Relaxed point defects in Ca3MoO6 (R-3)

Each is one defect in a periodic cell, named by the atoms that it adds and removes. Nearby atoms may have rearranged, and its site needn't be the most stable one. Unless it was free, the lattice is the bulk crystal's, which may come from another functional.

Mo in place of one Ca atom (Ca23Mo9O48, charge +2, atomic moments summing to 1.9 μB), loosely relaxed in r2SCAN:
80
Lattice="0 0 -10.9386 -9.3468 5.3964 -3.6462 9.3468 5.3964 -3.6462" pbc="T T T"
O 0.543 9.439 -17.069
Ca -1.465 8.97 -15.987
O -4.045 6.61 -15.384
O 5.318 6.611 -15.382
O 3.084 8.342 -15.371
O -0.929 9.517 -13.779
O 0.589 3.96 -13.449
O -1.526 5.583 -13.434
O 0.966 6.62 -13.433
O 7.83 5.9 -13.264
Ca -3.802 5.915 -13.205
Ca 5.551 5.928 -13.199
Ca 2.437 8.359 -13.23
Mo 0.085 10.589 -12.62
Ca -1.449 3.541 -12.318
Ca 2.341 5.046 -12.349
Ca -7.025 5.076 -12.332
Ca -0.88 7.469 -12.301
O -5.638 6.874 -12.11
O 3.793 6.868 -12.076
O -3.133 7.883 -12.103
O 3.068 2.898 -11.728
O -3.671 3.987 -11.735
O 5.672 3.993 -11.727
O 0.64 9.246 -11.569
Mo 0.001 0.045 -10.964
Mo -4.676 8.092 -10.976
O 1.476 5.118 -10.188
O -7.769 5.128 -10.131
O -0.625 6.903 -10.121
O -1.067 3.659 -9.981
O -4.096 6.652 -9.847
O 5.275 6.672 -9.8
O 3.145 8.309 -9.804
O 0.732 1.385 -9.589
Ca 6.132 4.538 -9.558
Ca 2.325 3.032 -9.548
Ca -3.217 4.504 -9.548
Ca 0.861 8.549 -9.362
Mo -0.003 5.39 -9.035
Mo -0.904 2.16 -8.697
Ca 3.252 6.231 -8.663
Ca -6.09 6.262 -8.73
Ca -2.392 7.75 -8.717
O -5.217 4.096 -8.452
O 4.083 4.132 -8.474
O -2.944 2.482 -8.391
O -1.014 9.595 -8.333
O 7.792 5.676 -8.16
O 0.485 3.705 -8.094
O -1.636 5.561 -8.102
O 1.015 6.598 -7.983
Mo -4.678 2.703 -7.247
O -0.742 1.698 -6.936
O -5.664 6.82 -6.559
O 3.69 6.822 -6.523
O -3.059 7.896 -6.534
O 3.145 2.918 -6.185
O -3.716 3.94 -6.175
O 5.637 3.932 -6.213
Ca 0.873 3.239 -5.935
Ca -2.309 5.767 -5.895
Ca 7.004 5.755 -5.928
Ca 1.477 7.274 -5.82
Ca -2.314 2.41 -5.098
Ca -5.522 4.929 -5.06
Ca 3.819 4.885 -5.066
O -0.934 4.199 -4.802
O 1.544 5.194 -4.777
O -7.782 5.252 -4.711
O -0.582 6.864 -4.745
O 0.914 1.309 -4.538
Mo 0.009 5.393 -3.65
O -3.053 2.497 -2.913
O -5.291 4.196 -2.896
O 4.062 4.202 -2.883
Ca 1.475 1.874 -2.31
Mo -4.645 2.717 -1.856
Mo 4.678 2.713 -1.839
O -0.561 1.437 -1.163

Mo in place of one Ca atom (Ca23Mo9O48, charge +4), loosely relaxed in HSE06:
80
Lattice="0 0 -10.9386 -9.3468 5.3964 -3.6462 9.3468 5.3964 -3.6462" pbc="T T T"
O 0.555 9.492 -17.098
Ca -1.458 8.975 -15.98
O -4.053 6.637 -15.372
O 5.297 6.631 -15.391
O 3.1 8.369 -15.367
O -0.911 9.532 -13.765
O 0.585 3.972 -13.46
O -1.52 5.571 -13.476
O 0.97 6.598 -13.451
O 7.84 5.923 -13.279
Ca 2.443 8.329 -13.262
Ca -3.797 5.918 -13.198
Ca 5.544 5.921 -13.207
Mo 4.68 2.73 -12.77
Mo 0.093 10.547 -12.585
Ca -1.463 3.534 -12.372
Ca 2.327 5.046 -12.328
Ca -7.019 5.093 -12.284
Ca -0.886 7.439 -12.35
O -5.624 6.882 -12.087
O -3.127 7.88 -12.073
O 3.809 6.893 -12.028
O -3.662 3.97 -11.751
O 3.077 2.904 -11.737
O 5.677 3.985 -11.736
O 0.588 9.218 -11.516
Mo -4.665 8.084 -10.969
Mo 4.492 8.123 -10.778
O -7.779 5.087 -10.081
O 1.527 5.139 -10.092
O -0.596 6.74 -10.138
O -1.048 3.668 -10.021
O -4.092 6.647 -9.838
O 5.259 6.712 -9.846
O 0.706 1.399 -9.673
O 3.063 8.314 -9.718
Ca 2.366 3.008 -9.57
Ca -3.222 4.503 -9.582
Ca 6.138 4.529 -9.569
Ca 0.807 8.537 -9.362
Mo 0.051 5.44 -8.975
Mo -0.966 2.194 -8.794
Ca -6.077 6.262 -8.714
Ca -2.466 7.748 -8.673
Ca 3.286 6.177 -8.579
O -2.75 2.448 -8.516
O 4.113 4.116 -8.46
O -5.193 4.04 -8.429
O -1.02 9.629 -8.267
O 0.442 3.706 -8.176
O 7.805 5.711 -8.2
O -1.575 5.549 -8.09
O 0.985 6.578 -7.938
O -0.683 1.767 -7.102
O -5.659 6.836 -6.543
O 3.664 6.839 -6.493
O -3.07 7.887 -6.519
O 3.162 2.909 -6.196
O -3.756 3.918 -6.228
O 5.637 3.909 -6.197
Ca 0.89 3.243 -5.961
Ca 6.958 5.766 -5.958
Ca -2.314 5.777 -5.86
Ca 1.499 7.3 -5.739
Ca -2.329 2.429 -5.097
Ca 3.815 4.877 -5.052
Ca -5.507 4.999 -5
O -0.922 4.196 -4.817
O 1.531 5.183 -4.788
O -7.803 5.257 -4.698
O -0.569 6.859 -4.734
O 0.898 1.29 -4.562
Mo 0.015 5.38 -3.669
O -3.098 2.487 -2.934
O -5.291 4.199 -2.882
O 4.069 4.2 -2.865
Ca 1.486 1.918 -2.35
Mo -4.649 2.727 -1.852
O -0.57 1.408 -1.167
Mo 0.036 0.048 -0.073

Mo in place of one Ca atom (Ca23Mo9O48, charge +3, atomic moments summing to 0.9 μB), loosely relaxed in HSE06:
80
Lattice="0 0 -10.9386 -9.3468 5.3964 -3.6462 9.3468 5.3964 -3.6462" pbc="T T T"
O 0.564 9.463 -17.084
Ca -1.484 8.956 -16.012
O -4.053 6.608 -15.385
O 5.295 6.616 -15.385
O 3.107 8.371 -15.352
O -0.928 9.555 -13.794
O 0.568 3.96 -13.453
O -1.523 5.569 -13.439
O 0.945 6.613 -13.45
O 7.762 5.803 -13.289
Ca -3.801 5.919 -13.203
Ca 5.481 5.897 -13.208
Ca 2.436 8.341 -13.24
Mo -4.636 2.726 -12.775
Mo 0.084 10.56 -12.618
Ca -1.441 3.529 -12.308
Ca 2.301 5.041 -12.342
Ca -7.011 5.09 -12.29
Ca -0.89 7.432 -12.282
O -5.642 6.895 -12.1
O -3.137 7.879 -12.086
O 3.753 6.864 -12.029
O 3.065 2.896 -11.724
O -3.655 3.966 -11.728
O 5.651 3.954 -11.732
O 0.609 9.231 -11.573
Mo -4.674 8.088 -10.974
Mo 4.618 8.092 -10.878
O 1.457 5.186 -10.169
O -7.782 5.115 -10.108
O -0.585 6.871 -10.086
O -1.066 3.531 -9.933
O -4.088 6.648 -9.858
O 5.279 6.687 -9.813
O 3.148 8.308 -9.782
O 0.693 1.333 -9.654
Ca 6.126 4.525 -9.566
Ca 2.306 3.044 -9.55
Ca -3.205 4.483 -9.537
Ca 0.873 8.569 -9.42
Mo 0.125 5.502 -8.888
Mo -1.087 2.046 -8.787
Ca -6.067 6.258 -8.712
Ca -2.416 7.755 -8.715
Ca 3.321 6.236 -8.606
O 4.092 4.122 -8.459
O -3.013 2.415 -8.443
O -5.215 4.064 -8.441
O -0.988 9.626 -8.282
O 7.81 5.703 -8.191
O -1.559 5.572 -8.108
O 0.701 4.027 -8.014
O 1.038 6.744 -7.958
O -0.695 1.796 -7.08
O -5.681 6.802 -6.532
O 3.678 6.841 -6.486
O -3.092 7.874 -6.539
O 3.168 2.904 -6.183
O -3.717 3.922 -6.226
O 5.641 3.922 -6.218
Ca 0.893 3.246 -5.915
Ca -2.316 5.766 -5.889
Ca 6.982 5.76 -5.929
Ca 1.51 7.299 -5.732
Ca -2.336 2.429 -5.075
Ca 3.817 4.875 -5.068
Ca -5.481 4.931 -5.045
O -0.932 4.201 -4.801
O 1.532 5.188 -4.751
O -7.772 5.242 -4.699
O -0.584 6.848 -4.74
O 0.902 1.29 -4.563
Mo -9.273 5.427 -3.705
Mo -0.006 5.39 -3.654
O -3.07 2.484 -2.899
O -5.272 4.184 -2.882
O 4.047 4.158 -2.882
Ca 1.483 1.905 -2.343
Mo 4.664 2.703 -1.829
O -0.554 1.4 -1.147

Mo in place of one Ca atom (Ca23Mo9O48, charge +2, atomic moments summing to 1.9 μB), loosely relaxed in HSE06:
80
Lattice="0 0 -10.9386 -9.3468 5.3964 -3.6462 9.3468 5.3964 -3.6462" pbc="T T T"
O 0.539 9.462 -17.091
Ca -1.464 8.97 -15.977
O -4.053 6.621 -15.389
O 5.298 6.626 -15.388
O 3.092 8.354 -15.383
O -0.923 9.527 -13.761
O 0.585 3.968 -13.458
O -1.516 5.581 -13.441
O 0.958 6.609 -13.433
O 7.827 5.886 -13.312
Ca -3.8 5.919 -13.21
Ca 5.556 5.95 -13.191
Ca 2.453 8.338 -13.246
Mo 4.686 2.72 -12.774
Mo 0.097 10.567 -12.61
Ca -1.454 3.532 -12.333
Ca 2.332 5.045 -12.334
Ca -7.023 5.079 -12.324
Ca -0.884 7.448 -12.26
O -5.635 6.88 -12.096
O -3.148 7.885 -12.096
O 3.788 6.87 -12.048
O 3.089 2.906 -11.728
O -3.671 3.969 -11.747
O 5.679 3.975 -11.724
O 0.641 9.258 -11.556
Mo -4.674 8.088 -10.974
O 1.459 5.107 -10.171
O -7.779 5.105 -10.118
O -0.623 6.989 -10.09
O -1.079 3.61 -10.004
O -4.1 6.652 -9.862
O 5.268 6.685 -9.801
O 3.16 8.319 -9.802
O 0.729 1.368 -9.631
Ca 6.124 4.539 -9.552
Ca 2.309 3.028 -9.536
Ca -3.22 4.468 -9.543
Ca 0.867 8.515 -9.356
Mo 0.001 5.396 -9.025
Mo -0.901 2.157 -8.728
Ca -6.073 6.262 -8.72
Ca -2.398 7.735 -8.731
Ca 3.241 6.226 -8.648
O 4.081 4.122 -8.456
O -2.969 2.478 -8.378
O -5.218 4.078 -8.443
O -1.029 9.637 -8.282
O 7.814 5.698 -8.173
O 0.48 3.704 -8.077
O -1.631 5.565 -8.132
O 1.039 6.651 -7.996
Mo -4.686 2.706 -7.234
O -0.714 1.662 -7.027
O -5.67 6.836 -6.547
O 3.698 6.838 -6.517
O -3.072 7.888 -6.53
O 3.161 2.916 -6.184
O -3.725 3.938 -6.183
O 5.637 3.922 -6.219
Ca 0.884 3.252 -5.944
Ca -2.303 5.764 -5.91
Ca 6.975 5.764 -5.946
Ca 1.476 7.267 -5.837
Ca -2.325 2.42 -5.092
Ca -5.504 4.937 -5.052
Ca 3.825 4.881 -5.055
O -0.925 4.206 -4.796
O 1.538 5.198 -4.761
O -7.792 5.273 -4.655
O -0.575 6.853 -4.742
O 0.915 1.292 -4.554
Mo 0.009 5.399 -3.65
O -3.076 2.487 -2.916
O -5.281 4.193 -2.895
O 4.081 4.193 -2.872
Ca 1.484 1.899 -2.32
Mo -4.652 2.72 -1.858
O -0.559 1.42 -1.17
Mo -0.002 0.037 -0.053

One interstitial O atom (Ca24Mo8O49), loosely relaxed in r2SCAN:
81
Lattice="0 0 -10.9386 -9.3468 5.3964 -3.6462 9.3468 5.3964 -3.6462" pbc="T T T"
O 0.602 9.326 -17.15
Mo 4.659 8.086 -16.397
Ca -1.426 8.854 -16.043
O -4.043 6.556 -15.357
O 5.291 6.591 -15.342
O 3.067 8.306 -15.336
O -0.138 8.602 -14.21
O -0.951 9.796 -13.934
O 0.568 3.897 -13.454
O -1.548 5.591 -13.474
O 7.812 5.579 -13.44
O 0.959 6.497 -13.429
Ca -3.813 5.887 -13.181
Ca 5.545 5.881 -13.169
Ca 2.18 8.447 -13.224
Ca -1.464 3.528 -12.367
Ca 2.333 5.01 -12.362
Ca -7.058 5.042 -12.307
Ca -0.872 7.512 -12.334
O -5.626 6.854 -12.067
O 3.683 6.863 -12.117
O -3.13 7.886 -12.11
O 3.103 2.895 -11.678
O 5.701 3.925 -11.707
O -3.685 3.972 -11.717
O 0.529 9.394 -11.677
Mo -4.66 8.089 -10.957
Mo 4.612 8.076 -10.991
O -0.986 4.086 -10.179
O 1.6 5.162 -10.181
O -0.606 6.88 -10.163
O -7.736 5.307 -10.071
O 0.946 1.206 -9.796
O -4.065 6.644 -9.828
O 5.212 6.633 -9.842
O 3.098 8.288 -9.826
Ca 2.345 3.021 -9.524
Ca -3.22 4.509 -9.547
Ca 6.118 4.554 -9.549
Ca 0.85 8.594 -9.507
Mo -0.001 5.369 -9.131
Ca -0.875 2.155 -8.669
Ca 3.204 6.24 -8.699
Ca -6.052 6.28 -8.671
Ca -2.337 7.727 -8.712
O -5.299 4.115 -8.467
O -3.157 2.462 -8.436
O 4.097 4.125 -8.443
O -0.974 9.557 -8.429
O 0.623 3.875 -8.08
O -1.612 5.572 -8.086
O 7.746 5.664 -8.06
O 0.979 6.644 -8.057
Mo -0.014 10.773 -7.289
O -5.665 6.775 -6.487
O 3.684 6.795 -6.512
O -3.079 7.82 -6.546
O -0.603 1.582 -6.437
O 3.164 2.911 -6.166
O -3.771 3.9 -6.19
O 5.643 3.908 -6.174
Ca 0.899 3.282 -5.912
Ca -2.341 5.66 -5.916
Ca 7.009 5.736 -5.88
Ca 1.465 7.214 -5.869
Mo -4.644 8.055 -5.46
Mo 0.096 0.206 -5.294
Ca -2.419 2.367 -5.069
Ca -5.555 4.846 -5.045
Ca 3.828 4.868 -5.039
O -0.573 6.667 -4.91
O -0.954 4.084 -4.761
O 1.574 5.15 -4.76
O -7.821 5.166 -4.788
O 1.065 1.423 -4.324
Mo -0.006 5.346 -3.661
O -3.095 2.473 -2.878
O -5.317 4.182 -2.859
O 4.081 4.154 -2.867
Ca 1.495 1.859 -2.124
O -0.593 1.418 -1.13

One interstitial O atom (Ca24Mo8O49, charge +2), loosely relaxed in r2SCAN:
81
Lattice="0 0 -10.9386 -9.3468 5.3964 -3.6462 9.3468 5.3964 -3.6462" pbc="T T T"
O 0.559 9.362 -17.204
Ca -1.584 9.061 -16.283
O -4.034 6.605 -15.352
O 3.059 8.299 -15.352
O -0.504 7.236 -15.316
O 0.049 8.435 -14.624
Mo 0.096 5.242 -14.351
O -1.015 9.231 -13.983
O 7.786 5.704 -13.55
O 0.621 3.842 -13.363
O -1.504 5.533 -13.4
O 0.993 6.467 -13.272
Ca -3.824 5.886 -13.171
Ca 5.511 5.963 -13.231
Ca 2.323 8.403 -13.187
Ca -7.06 5.041 -12.356
Ca -1.527 3.451 -12.273
Ca -0.903 7.51 -12.273
Ca 2.441 5.018 -12.212
O 3.721 6.873 -12.084
O -3.157 7.86 -12.086
O -5.651 6.843 -12.049
O 5.659 4.023 -11.788
O 3.117 2.874 -11.65
O -3.703 3.95 -11.707
O 0.565 9.301 -11.745
Mo -4.688 8.085 -10.946
Mo 4.658 8.084 -10.94
O -0.995 4.101 -10.154
O -7.789 5.197 -10.133
O 1.6 5.168 -10.125
O -0.623 6.876 -10.144
O 0.942 1.224 -9.863
O -4.096 6.648 -9.811
O 5.253 6.651 -9.8
O 3.127 8.292 -9.808
Ca 6.051 4.488 -9.605
Ca 2.322 3.019 -9.483
Ca -3.226 4.53 -9.526
Ca 0.861 8.575 -9.512
Mo -0.016 5.381 -9.093
Ca -0.876 2.173 -8.696
Ca 3.21 6.242 -8.683
Ca -6.057 6.268 -8.687
Ca -2.357 7.736 -8.731
O -0.986 9.561 -8.451
O -3.142 2.482 -8.411
O -5.278 4.123 -8.427
O 4.087 4.116 -8.448
O 7.734 5.493 -8.212
O 0.6 3.872 -8.055
O -1.609 5.595 -8.037
O 0.965 6.655 -8.03
O -3.079 7.844 -6.559
O -0.565 1.467 -6.492
O -5.646 6.791 -6.514
O 3.657 6.8 -6.516
O 3.11 2.915 -6.157
O -3.721 3.919 -6.152
O 5.6 3.907 -6.168
Ca 7.002 5.702 -5.957
Ca 0.865 3.318 -5.923
Ca -2.395 5.726 -5.895
Ca 1.485 7.285 -5.894
Mo -4.676 8.081 -5.472
Mo 4.661 8.082 -5.483
Mo 0.128 0.136 -5.313
Ca -2.365 2.375 -5.079
Ca 3.791 4.878 -5.051
Ca -5.535 4.845 -5.039
O -0.933 4.35 -4.773
O -7.8 5.152 -4.825
O 1.477 5.264 -4.718
O 5.296 6.58 -4.462
O 1.006 1.34 -4.312
O -3.084 2.472 -2.913
O -5.312 4.184 -2.869
O 4.017 4.157 -2.878
Ca 1.557 1.806 -2.118
O -0.561 1.402 -1.266
Mo 0 0.016 -0.07

One interstitial O atom (Ca24Mo8O49, charge +4), loosely relaxed in r2SCAN:
81
Lattice="0 0 -10.9386 -9.3468 5.3964 -3.6462 9.3468 5.3964 -3.6462" pbc="T T T"
O 0.654 9.274 -16.963
Mo 4.582 8.101 -16.171
Ca -1.525 8.869 -15.922
O -4.093 6.599 -15.334
O 5.33 6.592 -15.349
O 3.08 8.321 -15.205
O -0.968 9.506 -13.828
O 7.856 5.578 -13.544
O -1.522 5.684 -13.521
O 0.964 6.646 -13.462
O 0.642 4.038 -13.425
Ca -3.788 5.895 -13.188
Ca 5.565 5.901 -13.151
Ca 2.31 8.434 -13.04
Mo 0.01 10.78 -12.728
Ca -0.88 7.607 -12.355
Ca 2.378 5.091 -12.317
Ca -6.971 5.099 -12.238
O -5.631 6.856 -12.103
O 3.75 6.881 -12.062
O -3.138 7.853 -12.057
Ca -1.18 4.057 -12.013
O 3.056 2.92 -11.706
O -3.532 3.895 -11.746
O 5.648 3.979 -11.696
O 0.595 9.287 -11.679
Mo -4.674 8.031 -10.93
Mo 4.666 8.068 -10.884
O -0.619 6.77 -10.179
O -7.723 5.14 -10.127
O 1.568 5.177 -10.141
O 0.914 1.214 -9.986
O -1.004 4.027 -9.888
O -4.088 6.567 -9.833
O 5.241 6.631 -9.759
O 3.127 8.282 -9.764
Ca 0.864 8.54 -9.578
Ca 2.368 3.048 -9.533
Ca 6.1 4.507 -9.525
Ca -3.202 4.49 -9.422
Mo 0.038 5.39 -8.962
Ca -0.831 2.122 -8.674
Ca -6.109 6.214 -8.663
Ca -2.355 7.692 -8.674
Ca 3.25 6.232 -8.632
O -5.239 4.11 -8.378
O 4.1 4.11 -8.368
O -0.927 9.573 -8.411
O -3.095 2.426 -8.311
O 7.729 5.565 -8.119
O 0.715 3.896 -8.001
O -1.559 5.648 -7.957
O 1.013 6.706 -8.007
Mo 0.083 10.529 -7.146
O -0.53 1.467 -6.539
O -5.693 6.803 -6.492
O 3.801 6.855 -6.454
O -3.09 7.869 -6.497
O 3.154 2.842 -6.138
O 5.617 3.805 -6.098
O -3.741 3.916 -6.119
Ca 6.948 5.549 -5.956
Ca 0.927 3.189 -5.849
Ca -2.352 5.734 -5.815
Ca 1.52 7.157 -5.85
Mo -4.707 8.072 -5.466
Ca -2.25 2.342 -5.25
Ca 3.835 4.799 -5.027
Ca -5.571 4.854 -5
O -0.899 4.2 -4.807
O -7.921 5.192 -4.819
O 1.593 5.17 -4.775
O -0.522 6.845 -4.819
O 0.983 1.252 -4.388
Mo 0.047 5.411 -3.672
O -2.961 2.305 -3.034
O -1.582 2.599 -2.809
O -5.256 4.124 -2.787
O 4.068 4.193 -2.85
Ca 1.426 1.887 -2.23
O -0.98 1.823 -1.703

One interstitial O atom (Ca24Mo8O49, charge +1, atomic moments summing to 0.9 μB), loosely relaxed in r2SCAN:
81
Lattice="0 0 -10.9386 -9.3468 5.3964 -3.6462 9.3468 5.3964 -3.6462" pbc="T T T"
O 0.601 9.337 -17.125
Ca -1.509 8.821 -16.235
O -4.052 6.571 -15.357
O 5.295 6.589 -15.346
O 3.063 8.307 -15.329
O -0.062 8.744 -14.395
O -0.905 9.734 -14.014
O -1.557 5.589 -13.465
O 0.567 3.933 -13.433
O 7.812 5.59 -13.435
O 0.92 6.572 -13.439
Ca -3.82 5.889 -13.183
Ca 5.539 5.896 -13.174
Ca 2.269 8.443 -13.192
Ca -1.476 3.521 -12.364
Ca 2.319 5.052 -12.356
Ca -7.039 5.046 -12.306
Ca -0.877 7.459 -12.279
O -5.626 6.864 -12.07
O 3.694 6.876 -12.114
O -3.12 7.898 -12.125
O 3.111 2.935 -11.653
O 5.737 3.925 -11.749
O -3.685 3.963 -11.723
O 0.521 9.343 -11.722
Mo -4.66 8.09 -10.96
Mo 4.628 8.08 -10.971
O -0.976 4.083 -10.177
O 1.592 5.172 -10.169
O -0.62 6.879 -10.152
O -7.72 5.312 -10.033
O -4.06 6.636 -9.853
O 0.954 1.214 -9.807
O 5.214 6.627 -9.829
O 3.094 8.289 -9.831
Ca -3.212 4.5 -9.553
Ca 6.061 4.53 -9.585
Ca 2.341 3.036 -9.508
Ca 0.843 8.58 -9.499
Mo -0.003 5.361 -9.112
Ca -0.87 2.154 -8.676
Ca 3.196 6.244 -8.689
Ca -2.341 7.712 -8.733
Ca -6.007 6.297 -8.644
O -3.143 2.462 -8.412
O -5.273 4.127 -8.449
O 4.092 4.131 -8.439
O -0.981 9.541 -8.394
O 0.619 3.871 -8.065
O -1.615 5.56 -8.078
O 7.76 5.585 -8.113
O 0.967 6.647 -8.046
Mo -0.006 10.782 -7.287
O -3.132 7.788 -6.595
O -5.708 6.778 -6.457
O 3.674 6.794 -6.506
O -0.558 1.515 -6.436
O 3.167 2.907 -6.158
O -3.768 3.886 -6.157
O 5.642 3.903 -6.177
Ca 0.913 3.294 -5.911
Ca -2.361 5.652 -5.911
Ca 7.006 5.719 -5.881
Ca 1.463 7.219 -5.86
Mo -4.677 8.057 -5.459
Mo 4.658 8.082 -5.461
Mo 0.154 0.226 -5.231
Ca -2.416 2.346 -5.068
Ca -5.562 4.842 -5.035
Ca 3.827 4.874 -5.037
O -0.606 6.69 -4.886
O -0.95 4.084 -4.763
O -7.832 5.161 -4.791
O 1.561 5.162 -4.741
O 1.07 1.422 -4.256
Mo -0.024 5.35 -3.662
O -3.095 2.452 -2.888
O -5.319 4.179 -2.858
O 4.061 4.157 -2.861
Ca 1.495 1.891 -2.057
O -0.598 1.408 -1.139

One interstitial O atom (Ca24Mo8O49, charge +3, atomic moments summing to 0.9 μB), loosely relaxed in r2SCAN:
81
Lattice="0 0 -10.9386 -9.3468 5.3964 -3.6462 9.3468 5.3964 -3.6462" pbc="T T T"
O 0.555 9.357 -17.19
Ca -1.621 9.047 -16.377
O -0.531 7.231 -15.376
O 3.068 8.297 -15.351
O -4.041 6.615 -15.345
O 0.019 8.419 -14.707
Mo 0.097 5.233 -14.349
O -1.004 9.17 -14.036
O 7.79 5.73 -13.544
O -1.505 5.543 -13.409
O 0.62 3.848 -13.347
O 0.976 6.497 -13.294
Ca -3.82 5.892 -13.166
Ca 5.503 5.983 -13.225
Ca 2.334 8.407 -13.177
Ca -1.532 3.463 -12.275
Ca -7.04 5.044 -12.345
Ca 2.433 5.034 -12.211
Ca -0.912 7.49 -12.237
O -5.649 6.849 -12.055
O 3.716 6.882 -12.076
O -3.155 7.868 -12.094
O 5.669 4.03 -11.814
O 0.553 9.295 -11.752
O -3.702 3.947 -11.701
O 3.112 2.878 -11.648
Mo 4.658 8.091 -10.932
O -0.989 4.107 -10.153
O -7.791 5.191 -10.13
O 1.597 5.174 -10.12
O -0.622 6.884 -10.12
O 0.938 1.218 -9.839
O -4.09 6.642 -9.83
O 5.25 6.65 -9.802
O 3.125 8.298 -9.8
Ca 6.046 4.488 -9.622
Ca 2.326 3.026 -9.48
Ca -3.228 4.527 -9.52
Ca 0.863 8.576 -9.505
Mo -0.013 5.374 -9.085
Ca -0.883 2.183 -8.666
Ca 3.218 6.244 -8.682
Ca -6.044 6.27 -8.693
Ca -2.362 7.72 -8.735
O 4.09 4.119 -8.45
O -3.143 2.488 -8.403
O -5.274 4.131 -8.418
O -0.989 9.557 -8.396
O 7.737 5.476 -8.227
O 0.607 3.874 -8.05
O -1.598 5.586 -8.026
O 0.975 6.659 -8.023
Mo 4.662 2.693 -7.302
O -3.115 7.817 -6.582
O -0.559 1.464 -6.484
O -5.658 6.793 -6.513
O 3.672 6.795 -6.511
O 3.119 2.916 -6.158
O 5.608 3.902 -6.169
O -3.723 3.919 -6.141
Ca 6.999 5.691 -5.972
Ca 0.875 3.321 -5.918
Ca -2.394 5.719 -5.888
Ca 1.5 7.27 -5.893
Mo -4.69 8.067 -5.468
Mo 4.666 8.082 -5.48
Mo 0.139 0.144 -5.304
Ca -2.368 2.369 -5.077
Ca -5.535 4.839 -5.035
Ca 3.797 4.869 -5.04
O -0.927 4.34 -4.765
O -7.807 5.158 -4.802
O 1.482 5.261 -4.708
O 5.307 6.574 -4.463
O 1.015 1.344 -4.307
O -3.075 2.466 -2.904
O -5.303 4.178 -2.868
O 4.007 4.164 -2.866
Ca 1.565 1.818 -2.124
O -0.559 1.406 -1.276
Mo -0.005 0.068 -0.072

One interstitial O atom (Ca24Mo8O49, charge +3, atomic moments summing to 0.8 μB), loosely relaxed in HSE06:
81
Lattice="0 0 -10.9386 -9.3468 5.3964 -3.6462 9.3468 5.3964 -3.6462" pbc="T T T"
O 0.561 9.292 -17.189
Ca -1.645 9.028 -16.362
O -4.059 6.628 -15.354
O -0.498 7.241 -15.387
O 3.087 8.295 -15.359
O 0.036 8.432 -14.766
Mo 0.094 5.236 -14.352
O -0.986 9.145 -14.072
O 7.809 5.73 -13.532
O 0.597 3.855 -13.359
O -1.499 5.549 -13.43
O 0.971 6.482 -13.309
Ca -3.819 5.901 -13.184
Ca 5.481 5.986 -13.218
Ca 2.331 8.402 -13.188
Ca -1.557 3.514 -12.269
Ca -6.979 5.035 -12.341
Ca -0.907 7.505 -12.256
Ca 2.425 5.041 -12.194
O -5.638 6.85 -12.053
O 3.711 6.887 -12.058
O -3.159 7.869 -12.086
O 5.653 4.008 -11.811
O 0.547 9.313 -11.75
O 3.102 2.878 -11.658
O -3.709 3.936 -11.705
Mo -4.676 8.084 -10.956
Mo 4.65 8.093 -10.927
O -0.986 4.123 -10.142
O -7.798 5.191 -10.131
O 1.586 5.161 -10.105
O -0.601 6.884 -10.12
O 0.907 1.166 -9.818
O -4.087 6.648 -9.843
O 5.245 6.66 -9.812
O 3.13 8.302 -9.799
Ca 6.053 4.483 -9.632
Ca 2.326 3.02 -9.472
Ca -3.232 4.524 -9.521
Ca 0.869 8.57 -9.498
Mo -0.011 5.386 -9.083
Ca 3.222 6.239 -8.676
Ca -6.019 6.269 -8.685
Ca -2.365 7.712 -8.732
Ca -0.9 2.204 -8.627
O -3.159 2.484 -8.393
O -5.273 4.116 -8.41
O 4.099 4.103 -8.439
O -0.959 9.562 -8.31
O 7.755 5.482 -8.234
O 0.593 3.884 -8.051
O -1.582 5.599 -8.03
O 0.974 6.652 -8.021
O -3.141 7.815 -6.582
O -0.547 1.466 -6.467
O -5.67 6.796 -6.499
O 3.693 6.797 -6.505
O 3.139 2.91 -6.169
O -3.735 3.913 -6.152
O 5.618 3.889 -6.177
Ca 6.948 5.698 -6.01
Ca 0.89 3.325 -5.929
Ca -2.408 5.718 -5.896
Ca 1.529 7.202 -5.873
Mo -4.696 8.08 -5.467
Mo 4.673 8.073 -5.477
Mo 0.147 0.139 -5.316
Ca -2.378 2.381 -5.077
Ca -5.533 4.841 -5.026
Ca 3.817 4.851 -5.029
O -0.914 4.358 -4.77
O -7.847 5.173 -4.735
O 1.491 5.232 -4.686
O 5.309 6.581 -4.461
O 1.018 1.316 -4.315
O -3.079 2.46 -2.901
O 4.002 4.148 -2.859
O -5.282 4.161 -2.868
Ca 1.588 1.838 -2.157
O -0.584 1.449 -1.297
Mo -0.073 0.188 -0.128
